Relaxed structures: P42/mnm TaO2(100) on I4/mcm Cr5B3(112)

7 cells of TaO2(100) on 2 of Cr5B3(112), with [02-1] along [1-31]; the film is strained by +1.1% and −4.7% in the plane and +2.5% along its normal. The learned potential PET-MAD placed the film on the substrate, for up to three pairs of terminations. DFT then relaxed up to 6 Å on each side of the interface, with the rest of the substrate held and the rest of the film rigid, and the same atoms of each slab alone.

The interface (48 B, 80 Cr, 70 O and 35 Ta atoms), relaxed in r2SCAN+rVV10:
233
Lattice="6.2281 7.6429 0 -6.2281 7.6429 0 0 0 38.4" pbc="T T F"
B -1.962 2.751 7.121
B -1.962 8.719 7.122
B 4.266 8.719 7.122
B -1.962 10.394 7.121
Cr -3.869 9.556 7.222
Cr 2.36 9.556 7.222
Cr 0.005 1.912 7.411
B 1.188 3.731 7.365
B -5.041 7.741 7.362
B 1.188 7.741 7.362
Cr 0.005 9.555 7.411
B 1.188 11.374 7.365
B -1.422 5.733 7.839
B -1.422 13.376 7.839
Cr -3.054 4.392 7.97
Cr 3.174 4.392 7.97
Cr -3.054 7.074 7.972
Cr 3.174 7.074 7.972
Cr 0.836 5.734 8.2
Cr 0.836 13.377 8.2
Cr -0.739 3.856 8.454
Cr -0.739 7.611 8.452
Cr 5.489 7.611 8.452
Cr -0.739 11.499 8.454
Cr -2.291 9.554 9.101
Cr 3.937 9.554 9.101
Cr 1.569 3.197 9.358
Cr -4.658 8.266 9.358
Cr 1.57 8.266 9.358
Cr 1.569 10.84 9.358
B -0.176 1.911 9.46
B -0.176 9.554 9.46
Cr -1.56 5.732 9.991
Cr 4.668 5.732 9.991
B -2.706 3.832 10.118
B 0.379 4.83 10.104
B 0.379 6.633 10.104
B -2.706 7.633 10.118
B 3.522 7.633 10.118
B -2.706 11.475 10.118
B 0.379 12.473 10.104
B 0.379 14.276 10.104
Cr -3.884 5.733 10.271
Cr 2.344 5.733 10.271
B 0.915 1.911 10.885
B 0.915 9.554 10.885
Cr -0.766 3.245 10.995
Cr -0.765 8.218 10.994
Cr 5.463 8.218 10.994
Cr -0.767 10.888 10.995
Cr -3.153 9.555 11.247
Cr 3.075 9.555 11.247
Cr 1.541 3.83 11.653
Cr -4.687 7.636 11.655
Cr 1.541 7.636 11.655
Cr 1.541 11.473 11.653
Cr 0.034 5.732 12.045
Cr 0.034 13.375 12.045
Cr -2.381 4.422 12.262
Cr -2.381 7.042 12.262
Cr 3.847 7.042 12.262
Cr -2.381 12.065 12.262
B -4.071 5.732 12.432
B 2.157 5.732 12.432
Cr 0.771 1.911 12.993
Cr 0.771 9.554 12.993
B -0.403 3.822 13.145
B -0.403 7.643 13.145
B 5.825 7.643 13.145
B -3.517 8.652 13.145
B 2.711 8.652 13.145
B -3.517 10.456 13.145
B 2.711 10.456 13.145
B -0.403 11.464 13.145
Cr 4.653 9.546 13.296
Cr -1.572 9.559 13.319
B -2.96 5.735 13.836
B 3.265 5.733 13.848
Cr 1.572 4.427 14.026
Cr -4.657 7.042 14.012
Cr 1.569 7.04 14.03
Cr 1.566 12.07 14.024
Cr -0.833 5.734 14.238
Cr -0.859 13.368 14.247
Cr -2.329 3.817 14.644
Cr 3.867 7.647 14.679
Cr -2.339 7.651 14.672
Cr -2.349 11.461 14.683
Cr -3.869 9.546 15.072
Cr 2.372 9.557 15.053
Cr -0.054 0.597 15.32
Cr -0.029 3.188 15.27
Cr -0.03 8.264 15.33
Cr -0.043 10.858 15.372
B -1.726 9.549 15.509
B 4.498 9.553 15.474
Cr -3.091 5.742 15.936
Cr 3.102 5.742 15.967
B 1.917 3.83 16.139
B -1.158 4.821 16.134
B -4.299 7.637 16.09
B 1.965 11.483 16.096
B -1.144 6.644 16.155
B 5.052 6.641 16.179
B 1.911 7.686 16.17
B -1.18 12.439 16.218
Cr 0.735 13.359 16.232
Cr 0.759 5.734 16.29
B -0.678 1.927 17.009
Cr -2.324 3.275 16.977
Cr -2.331 8.197 17.037
Cr 3.869 8.239 17.022
B -0.669 9.56 17.046
Cr -2.409 10.845 17.03
Cr 1.483 1.906 17.211
Cr 1.449 9.617 17.273
Cr 0.071 3.806 17.605
Cr 0.111 7.601 17.752
Cr 6.147 7.704 17.772
Cr -0.086 11.462 17.927
Cr -1.477 5.682 18.012
Cr -3.95 6.878 18.008
Cr -1.533 13.382 18.024
Cr 2.251 12.173 18.1
Cr 2.26 4.572 18.163
Cr 2.275 7.01 18.206
B 0.557 13.415 18.285
B 0.575 5.675 18.54
O -1.418 7.411 19.006
O 1.428 10.688 18.997
Ta -0.996 9.333 19.347
O 3.362 5.784 19.38
O -0.042 0.777 19.62
O -1.139 11.288 19.648
O -3.674 7.501 19.767
O 3.68 9.555 19.778
Ta 4.306 7.783 19.994
Ta 1.791 8.956 19.953
Ta -2.554 5.887 20.181
Ta -5.401 6.773 20.248
Ta -3.064 11.323 20.221
Ta 0.031 4.221 20.251
O -2.478 9.523 20.986
O 1.434 3.046 21.125
O -1.832 4.309 21.136
O 0.079 8.628 21.057
O -0.88 14.041 21.243
O -4.324 5.338 21.256
O 2.703 7.573 21.266
O 0.5 5.758 21.578
O 4.983 8.865 21.846
O 2.31 10.208 21.844
O 3.27 4.796 21.871
O -2.111 6.997 21.867
O -4.811 7.941 21.94
O -0.281 11.456 22.094
Ta 0.479 2.027 22.58
Ta -1.925 2.938 22.556
Ta -0.266 7.403 22.588
Ta -3.078 8.575 22.595
Ta 2.15 6.377 22.653
Ta 1.526 11.689 22.662
Ta -1.262 12.936 22.784
O -1.304 8.965 23.636
O -0.397 3.54 23.719
O -3.057 4.531 23.689
O 3.987 6.774 23.724
O 1.33 7.93 23.7
O -3.874 10.046 23.663
O 0.484 13.341 23.683
O 1.861 5.155 24.238
O -0.852 6.271 24.21
O -3.481 7.341 24.24
O 3.616 9.516 24.222
O 0.081 0.845 24.289
O 0.961 10.675 24.325
O -1.707 11.79 24.355
Ta 2.76 3.61 25.195
Ta 0.091 4.702 25.195
Ta -2.579 5.794 25.195
Ta -5.248 6.886 25.195
Ta 4.539 7.978 25.195
Ta 1.87 9.069 25.195
Ta -0.799 10.161 25.195
O 1.011 3.132 26.191
O -1.659 4.224 26.191
O -4.328 5.315 26.191
O 2.79 7.499 26.191
O 0.121 8.591 26.191
O -2.548 9.683 26.191
O -0.769 14.05 26.191
O 3.231 4.756 26.756
O 0.561 5.848 26.756
O -2.108 6.94 26.756
O -4.777 8.032 26.756
O 5.01 9.124 26.756
O 2.341 10.216 26.756
O -0.328 11.307 26.756
Ta 0.544 1.991 27.727
Ta -2.125 3.083 27.727
Ta 2.323 6.359 27.727
Ta -0.346 7.45 27.727
Ta -3.015 8.542 27.727
Ta 1.434 11.818 27.727
Ta -1.235 12.91 27.727
O -0.32 3.694 28.636
O -2.989 4.786 28.636
O 4.129 6.97 28.636
O 1.459 8.061 28.636
O -1.21 9.153 28.636
O -3.879 10.245 28.636
O 0.57 13.521 28.636
O 0.195 1.116 29.535
O 1.974 5.484 29.535
O -0.695 6.575 29.535
O -3.364 7.667 29.535
O 3.754 9.851 29.535
O 1.084 10.943 29.535
O -1.585 12.035 29.535
Ta 2.81 3.717 30.1
Ta 0.141 4.809 30.1
Ta -2.528 5.9 30.1
Ta -5.197 6.992 30.1
Ta 4.59 8.084 30.1
Ta 1.921 9.176 30.1
Ta -0.749 10.268 30.1
O 1.269 3.76 31.277
O -1.4 4.852 31.277
O -4.069 5.944 31.277
O 5.718 7.036 31.277
O 3.048 8.128 31.277
O 0.379 9.22 31.277
O -2.29 10.311 31.277

The strained slab of P42/mnm TaO2(100) alone (70 O and 35 Ta atoms), relaxed in r2SCAN+rVV10:
105
Lattice="6.2281 7.6429 0 -6.2281 7.6429 0 0 0 25.6" pbc="T T F"
O -3.701 6.573 6.461
O -1.029 5.885 6.739
O 1.666 4.479 6.799
O 0.865 9.929 6.783
O -2.093 11.143 6.791
O 0.014 0.502 6.864
O 3.387 8.92 6.862
Ta 0.055 4.72 7.718
Ta -5.095 6.731 7.745
Ta -0.763 10.181 7.69
Ta 4.688 8.075 7.903
Ta -2.65 5.823 7.958
Ta 1.812 8.74 8.113
Ta 2.663 3.389 8.181
O 1.797 12.619 8.423
O -1.715 4.057 8.52
O -0.125 8.449 8.505
O -2.453 9.408 8.507
O -0.784 13.921 8.495
O 0.726 3 8.556
O 2.995 7.178 8.554
O 0.57 5.764 9.182
O -0.372 11.228 9.201
O -4.786 7.907 9.26
O 3.245 4.659 9.403
O -2.103 6.897 9.403
O 4.975 9.162 9.399
O 2.299 10.037 9.352
Ta 0.706 1.925 10.262
Ta -2.227 3.182 10.312
Ta 2.229 6.413 10.265
Ta -0.178 7.417 10.258
Ta -3.117 8.607 10.262
Ta 1.394 11.77 10.258
Ta -1.055 12.878 10.271
O -0.425 3.574 11.163
O 4.133 6.8 11.186
O -1.213 9.017 11.186
O 0.587 13.443 11.228
O -3.051 4.697 11.28
O 1.466 7.954 11.371
O -3.909 10.14 11.388
O 0.089 0.855 11.827
O 1.851 5.199 11.799
O -0.784 6.276 11.784
O -3.452 7.416 11.841
O 3.669 9.564 11.788
O -1.67 11.759 11.795
O 0.985 10.683 11.864
Ta 2.794 3.649 12.812
Ta 0.125 4.741 12.812
Ta -2.544 5.833 12.812
Ta -5.213 6.925 12.812
Ta 4.574 8.017 12.812
Ta 1.904 9.108 12.812
Ta -0.765 10.2 12.812
O 1.045 3.171 13.809
O -1.624 4.263 13.809
O -4.294 5.355 13.809
O 2.824 7.538 13.809
O 0.155 8.63 13.809
O -2.514 9.722 13.809
O -0.735 14.089 13.809
O -1.184 1.52 14.373
O 3.265 4.795 14.373
O 0.596 5.887 14.373
O -2.074 6.979 14.373
O -4.743 8.071 14.373
O 2.375 10.255 14.373
O -0.294 11.347 14.373
Ta 0.578 2.03 15.344
Ta -2.091 3.122 15.344
Ta 2.358 6.398 15.344
Ta -0.311 7.49 15.344
Ta -2.981 8.582 15.344
Ta 1.468 11.857 15.344
Ta -1.201 12.949 15.344
O -0.286 3.733 16.253
O -2.955 4.825 16.253
O 4.163 7.009 16.253
O 1.494 8.101 16.253
O -1.176 9.192 16.253
O -3.845 10.284 16.253
O 0.604 13.56 16.253
O 0.229 1.155 17.152
O 2.008 5.523 17.152
O -0.661 6.615 17.152
O -3.33 7.707 17.152
O 3.788 9.89 17.152
O 1.119 10.982 17.152
O -1.551 12.074 17.152
Ta 2.844 3.756 17.717
Ta 0.175 4.848 17.717
Ta -2.494 5.94 17.717
Ta -5.163 7.031 17.717
Ta 4.624 8.123 17.717
Ta 1.955 9.215 17.717
Ta -0.714 10.307 17.717
O 1.303 3.8 18.895
O -1.366 4.891 18.895
O -4.035 5.983 18.895
O 5.752 7.075 18.895
O 3.083 8.167 18.895
O 0.413 9.259 18.895
O -2.256 10.351 18.895

The interface (48 B, 80 Cr, 70 O and 35 Ta atoms), relaxed in r2SCAN+rVV10:
233
Lattice="6.2281 7.6429 0 -6.2281 7.6429 0 0 0 38.4" pbc="T T F"
Cr -4.58 5.732 7.018
Cr 1.648 5.732 7.018
Cr -0.724 4.448 7.096
B -2.379 5.733 7.102
B 3.849 5.733 7.102
Cr -0.725 7.016 7.098
Cr 5.503 7.016 7.098
Cr -0.724 12.091 7.096
B -1.919 2.771 7.721
B -1.922 8.694 7.722
B 4.306 8.694 7.722
B -1.919 10.414 7.721
B 1.112 3.775 7.881
B -5.115 7.69 7.88
B 1.113 7.689 7.88
B 1.112 11.418 7.881
Cr 0.001 1.911 8.032
Cr -3.875 9.554 7.951
Cr 0.001 9.554 8.032
Cr 2.353 9.554 7.951
Cr -3.092 4.359 8.54
Cr 3.136 4.359 8.54
Cr -3.092 7.106 8.541
Cr 3.136 7.106 8.541
B -1.422 5.731 8.56
B -1.423 13.374 8.56
Cr 0.792 5.732 8.915
Cr 0.793 13.376 8.915
Cr -0.778 3.815 9.285
Cr -0.778 7.651 9.282
Cr 5.45 7.651 9.282
Cr -0.778 11.457 9.285
Cr -2.28 9.555 9.725
Cr 3.948 9.555 9.725
Cr 1.525 3.218 9.975
Cr -4.704 8.246 9.975
Cr 1.524 8.246 9.975
Cr 1.525 10.861 9.975
B -0.171 1.911 10.129
B -0.171 9.554 10.129
Cr -1.571 5.732 10.674
Cr 4.658 5.732 10.674
B -2.728 3.825 10.784
B 0.371 4.826 10.828
B 0.37 6.637 10.828
B -2.727 7.64 10.783
B 3.501 7.64 10.783
B -2.728 11.468 10.784
B 0.371 12.469 10.828
B 0.37 14.28 10.828
Cr -3.905 5.733 10.965
Cr 2.323 5.733 10.965
B 0.923 1.911 11.545
B 0.923 9.554 11.545
Cr -0.77 3.221 11.703
Cr -0.77 8.243 11.703
Cr 5.458 8.243 11.703
Cr -0.77 10.864 11.703
Cr -3.185 9.554 11.92
Cr 3.043 9.554 11.92
Cr 1.539 3.821 12.329
Cr -4.689 7.643 12.329
Cr 1.539 7.643 12.329
Cr 1.539 11.464 12.329
Cr 0.034 5.732 12.738
Cr 0.034 13.375 12.738
Cr -2.381 4.422 12.954
Cr -2.381 7.042 12.954
Cr 3.847 7.042 12.954
Cr -2.381 12.065 12.954
B -4.071 5.732 13.125
B 2.157 5.732 13.125
Cr 0.773 1.909 13.695
Cr 0.766 9.552 13.693
B -0.404 3.825 13.825
B -0.412 7.637 13.847
B 5.82 7.635 13.83
B -3.509 8.649 13.847
B 2.718 8.646 13.841
B 2.714 10.45 13.832
B -3.51 10.451 13.845
B -0.413 11.472 13.858
Cr -1.57 9.551 14.015
Cr 4.654 9.554 14.002
B -2.977 5.733 14.544
B 3.263 5.738 14.528
Cr 1.579 4.417 14.703
Cr -4.665 7.05 14.71
Cr 1.559 7.047 14.703
Cr 1.564 12.046 14.691
Cr -0.85 5.728 14.944
Cr -0.836 13.387 14.968
Cr -2.366 3.809 15.363
Cr -2.374 7.64 15.414
Cr 3.86 7.633 15.392
Cr -2.334 11.471 15.36
Cr 2.371 9.545 15.755
Cr -3.847 9.553 15.777
Cr -0.063 0.588 15.946
Cr -0.024 3.187 15.926
Cr -0.045 8.242 15.973
Cr -0.038 10.886 16.034
B -1.723 9.539 16.193
B 4.485 9.534 16.211
Cr -3.107 5.705 16.63
Cr 3.106 5.749 16.593
B -4.266 7.618 16.836
B 1.973 11.489 16.817
B 1.998 3.848 16.853
B -1.184 4.803 16.862
Cr 0.737 5.692 16.9
B -1.154 6.633 16.921
B 1.953 7.617 16.856
B -1.22 12.545 16.923
Cr 0.736 13.384 16.875
B 4.983 6.637 17.032
B -0.571 1.911 17.548
Cr -2.214 3.234 17.746
B -0.667 9.491 17.654
Cr -2.242 10.887 17.696
Cr -2.306 8.17 17.758
Cr 3.927 8.33 17.915
Cr 1.412 9.536 17.87
Cr 1.487 1.97 17.984
Cr 0.214 3.835 18.197
Cr -6.051 7.58 18.257
Cr 0.148 11.591 18.256
Cr 0.275 7.612 18.365
Ta -1.689 5.707 18.904
O -2.9 7.223 19.528
O 4.035 9.638 19.51
O -1.447 11.559 19.469
O 1.288 10.612 19.565
O 0.76 1.007 19.77
O 2.404 5.224 20.001
O -0.201 6.726 19.964
Ta -0.562 9.777 19.979
Ta -3.343 11.057 20.012
Ta -4.609 6.866 20.276
Ta 5.069 8.031 20.338
Ta 2.28 8.984 20.253
Ta 0.508 4.966 20.446
O -4.013 5.303 21.236
O -2.249 9.702 21.176
O 3.28 7.584 21.344
O -0.309 14.153 21.347
O 1.424 3.302 21.425
O -1.122 4.394 21.394
O 0.566 8.719 21.4
O 2.806 10.229 21.823
O -0.781 1.654 21.936
O -4.419 8.025 21.938
O 0.065 11.296 21.869
O 3.756 4.927 22.19
O 1.064 6.084 22.224
O -1.689 7.085 22.161
Ta -1.761 3.231 22.749
Ta 1.955 11.836 22.746
Ta -2.745 8.691 22.824
Ta -0.619 12.814 22.762
Ta 1.006 2.035 22.851
Ta 2.86 6.434 22.906
Ta -0.055 7.568 22.857
O 4.542 6.863 23.839
O -0.905 9.083 23.842
O 0.96 13.415 23.84
O 0.012 3.614 23.866
O -2.617 4.715 23.872
O 1.834 7.965 23.856
O -3.488 10.243 23.851
O -3.063 7.475 24.43
O 4.067 9.627 24.401
O 1.354 10.695 24.371
O -1.253 11.846 24.45
O 0.506 0.936 24.459
O 2.296 5.333 24.5
O -0.364 6.418 24.504
Ta 0.525 4.8 25.373
Ta -2.144 5.892 25.373
Ta -4.813 6.984 25.373
Ta 4.974 8.076 25.373
Ta 2.305 9.168 25.373
Ta -0.364 10.259 25.373
Ta -3.033 11.351 25.373
O 1.445 3.23 26.369
O -1.224 4.322 26.369
O -3.893 5.414 26.369
O 3.225 7.598 26.369
O 0.556 8.689 26.369
O -2.114 9.781 26.369
O -0.334 14.149 26.369
O -0.783 1.579 26.933
O 3.665 4.855 26.933
O 0.996 5.946 26.933
O -1.673 7.038 26.933
O -4.342 8.13 26.933
O 2.776 10.314 26.933
O 0.106 11.406 26.933
Ta 0.979 2.09 27.904
Ta -1.69 3.182 27.904
Ta 2.758 6.457 27.904
Ta 0.089 7.549 27.904
Ta -2.58 8.641 27.904
Ta 1.869 11.916 27.904
Ta -0.801 13.008 27.904
O 0.115 3.792 28.814
O -2.554 4.884 28.814
O 4.563 7.068 28.814
O 1.894 8.16 28.814
O -0.775 9.252 28.814
O -3.444 10.343 28.814
O 1.004 13.619 28.814
O 0.629 1.215 29.713
O 2.409 5.582 29.713
O -0.26 6.674 29.713
O -2.929 7.766 29.713
O 4.188 9.949 29.713
O 1.519 11.041 29.713
O -1.15 12.133 29.713
Ta 0.576 4.907 30.278
Ta -2.093 5.999 30.278
Ta -4.763 7.09 30.278
Ta 5.025 8.182 30.278
Ta 2.355 9.274 30.278
Ta -0.314 10.366 30.278
Ta -2.983 11.458 30.278
O 1.704 3.859 31.455
O -0.966 4.95 31.455
O -3.635 6.042 31.455
O 3.483 8.226 31.455
O 0.814 9.318 31.455
O -1.855 10.41 31.455
O -0.076 14.777 31.455

The interface (48 B, 80 Cr, 70 O and 35 Ta atoms), relaxed in r2SCAN+rVV10:
233
Lattice="6.2281 7.6429 0 -6.2281 7.6429 0 0 0 38.4" pbc="T T F"
B -3.67 9.553 7.101
B 2.558 9.553 7.101
Cr 0.762 3.066 7.464
Cr -5.466 8.397 7.465
Cr 0.762 8.397 7.465
Cr 0.762 10.709 7.464
Cr -1.533 1.914 7.601
Cr -1.533 9.557 7.601
Cr 2.985 3.787 7.965
Cr -3.239 7.679 7.963
Cr 2.989 7.679 7.963
Cr 2.985 11.43 7.965
Cr -4.664 5.731 8.366
Cr 1.564 5.731 8.366
B -2.471 5.733 8.544
B 3.757 5.733 8.544
Cr -0.791 4.384 8.587
Cr -0.791 7.082 8.584
Cr 5.437 7.082 8.584
Cr -0.791 12.027 8.587
Cr -3.871 9.553 9.283
Cr 2.357 9.553 9.283
B -1.952 2.817 9.431
B 1.153 3.81 9.447
B -5.075 7.653 9.448
B 1.153 7.653 9.448
B -1.951 8.648 9.431
B 4.277 8.648 9.431
B -1.952 10.46 9.431
B 1.153 11.453 9.447
Cr -0.018 1.912 9.624
Cr -0.018 9.555 9.624
B -1.419 5.733 10.106
B -1.419 13.376 10.106
Cr -3.106 4.441 10.27
Cr 3.122 4.441 10.27
Cr -3.106 7.024 10.271
Cr 3.122 7.024 10.271
Cr 0.743 5.733 10.501
Cr 0.743 13.376 10.501
Cr -0.797 3.829 10.926
Cr -0.797 7.638 10.925
Cr 5.431 7.638 10.925
Cr -0.797 11.472 10.926
Cr -2.3 9.554 11.338
Cr 3.929 9.554 11.338
Cr 1.515 3.222 11.555
Cr -4.714 8.242 11.555
Cr 1.514 8.242 11.555
Cr 1.515 10.864 11.555
B -0.18 1.911 11.735
B -0.18 9.554 11.735
Cr -1.574 5.732 12.275
Cr 4.654 5.732 12.275
B -2.748 3.821 12.426
B 0.366 4.83 12.426
B 0.366 6.634 12.426
B -2.748 7.643 12.426
B 3.48 7.643 12.426
B -2.748 11.464 12.426
B 0.366 12.473 12.426
B 0.366 14.277 12.426
Cr -3.922 5.732 12.578
Cr 2.307 5.732 12.578
B 0.92 1.911 13.139
B 0.92 9.554 13.139
Cr -0.77 3.221 13.309
Cr -0.77 8.243 13.309
Cr 5.458 8.243 13.309
Cr -0.77 10.864 13.309
Cr -3.185 9.554 13.526
Cr 3.043 9.554 13.526
Cr 1.526 3.828 13.94
Cr -4.669 7.643 13.892
Cr 1.53 7.65 13.931
Cr 1.533 11.454 13.942
Cr 0.034 5.737 14.35
Cr 0.044 13.364 14.31
Cr -2.372 4.41 14.581
Cr -2.37 7.045 14.596
Cr 3.833 7.054 14.585
Cr -2.395 12.047 14.599
B -4.056 5.707 14.711
B 2.148 5.733 14.738
Cr 0.757 1.916 15.282
Cr 0.756 9.558 15.313
B 5.795 7.645 15.42
B -3.529 8.663 15.444
B -0.407 11.455 15.426
B -0.405 3.826 15.482
B -0.41 7.651 15.468
B 2.701 8.669 15.455
Cr -1.598 9.563 15.548
B 2.71 10.445 15.479
B -3.54 10.469 15.485
Cr 4.648 9.571 15.628
B 3.252 5.731 16.139
B -2.965 5.721 16.167
Cr -4.687 7.033 16.192
Cr 1.556 7.072 16.303
Cr 1.569 12.021 16.297
Cr 1.546 4.464 16.362
Cr -0.867 13.33 16.462
Cr -0.836 5.745 16.579
Cr 3.901 7.673 16.948
Cr -2.322 3.82 16.993
Cr -2.395 7.652 17.026
Cr -2.416 11.468 17.124
Cr -3.987 9.558 17.345
Cr 2.372 9.553 17.448
Cr -0.008 0.624 17.49
Cr -0.061 3.221 17.65
B -1.889 9.552 17.605
Cr -0.157 10.812 17.585
Cr -0.115 8.347 17.659
B 4.526 9.517 17.766
B -4.282 7.538 18.107
B 5.176 6.642 18.244
B 1.929 7.658 18.246
Cr -3.064 5.812 18.314
Cr 3.269 5.876 18.285
Cr 0.779 13.42 18.336
B 1.897 3.928 18.439
B -1.129 6.646 18.439
B 1.941 11.578 18.39
B -1.109 12.503 18.439
Cr 0.789 5.868 18.478
B -1.145 4.826 18.603
O -0.287 9.495 19.367
O 2.093 10.518 19.374
Ta 4.092 10.26 19.799
O -1.781 4.607 19.904
Ta -1.733 8.169 19.974
O -3.542 8.785 20.016
O 3.458 6.612 20.235
Ta 0.272 3.834 20.297
Ta 1.338 8.686 20.253
O 1.022 5.721 20.415
Ta -4.442 7.084 20.399
Ta -0.85 13.659 20.421
Ta 2.804 4.738 20.453
O -0.035 0.22 20.607
O 3.149 8.962 21.105
O -0.171 7.701 21.194
O -0.769 2.378 21.279
O -2.64 6.652 21.315
O -1.598 11.931 21.277
O 1.817 3.202 21.457
O 0.917 13.171 21.473
O 0.706 10.188 21.787
O -2.041 9.209 21.864
O -3.032 3.904 21.977
O -0.381 4.86 22.118
O -4.638 8.126 22.324
O 2.503 5.702 22.354
O 4.966 6.884 22.352
Ta 0.697 6.53 22.541
Ta -0.283 0.942 22.6
Ta 3.146 7.607 22.594
Ta -2.114 5.403 22.719
Ta -1.071 10.753 22.739
Ta 1.398 11.783 22.728
Ta -3.652 9.737 22.838
O -1.085 6.876 23.729
O 1.486 7.951 23.749
O 4.253 9.045 23.698
O 0.636 2.426 23.759
O -3.784 5.729 23.796
O -2.791 11.222 23.842
O -0.214 12.265 23.848
O -0.683 9.583 24.323
O -1.6 4.181 24.384
O 1.082 5.238 24.382
O -6.031 7.421 24.378
O 1.983 10.719 24.353
O 3.734 6.385 24.501
O -3.374 8.613 24.483
Ta 0.172 3.69 25.278
Ta 2.841 4.782 25.278
Ta -4.277 6.966 25.278
Ta -1.608 8.058 25.278
Ta 1.061 9.15 25.278
Ta 3.73 10.241 25.278
Ta -0.718 13.517 25.278
O -0.748 2.12 26.274
O 1.921 3.212 26.274
O -2.528 6.488 26.274
O 0.141 7.579 26.274
O 2.811 8.671 26.274
O -1.638 11.947 26.274
O 1.031 13.039 26.274
O -2.968 3.745 26.838
O -0.299 4.837 26.838
O 2.37 5.928 26.838
O 5.039 7.02 26.838
O -4.748 8.112 26.838
O -2.079 9.204 26.838
O 0.591 10.296 26.838
Ta -0.282 0.98 27.81
Ta -2.061 5.347 27.81
Ta 0.608 6.439 27.81
Ta 3.277 7.531 27.81
Ta -3.841 9.714 27.81
Ta -1.171 10.806 27.81
Ta 1.498 11.898 27.81
O 0.582 2.682 28.719
O -3.866 5.958 28.719
O -1.197 7.05 28.719
O 1.472 8.142 28.719
O 4.141 9.233 28.719
O -2.977 11.417 28.719
O -0.307 12.509 28.719
O 0.068 0.105 29.618
O -1.712 4.472 29.618
O 0.957 5.564 29.618
O 3.627 6.656 29.618
O -3.491 8.839 29.618
O -0.822 9.931 29.618
O 1.847 11.023 29.618
Ta 0.121 3.797 30.183
Ta 2.79 4.889 30.183
Ta -4.327 7.072 30.183
Ta -1.658 8.164 30.183
Ta 1.011 9.256 30.183
Ta 3.68 10.348 30.183
Ta -0.768 13.624 30.183
O -1.007 2.749 31.36
O 1.663 3.841 31.36
O -2.786 7.116 31.36
O -0.117 8.208 31.36
O 2.552 9.3 31.36
O -1.896 12.575 31.36
O 0.773 13.667 31.36
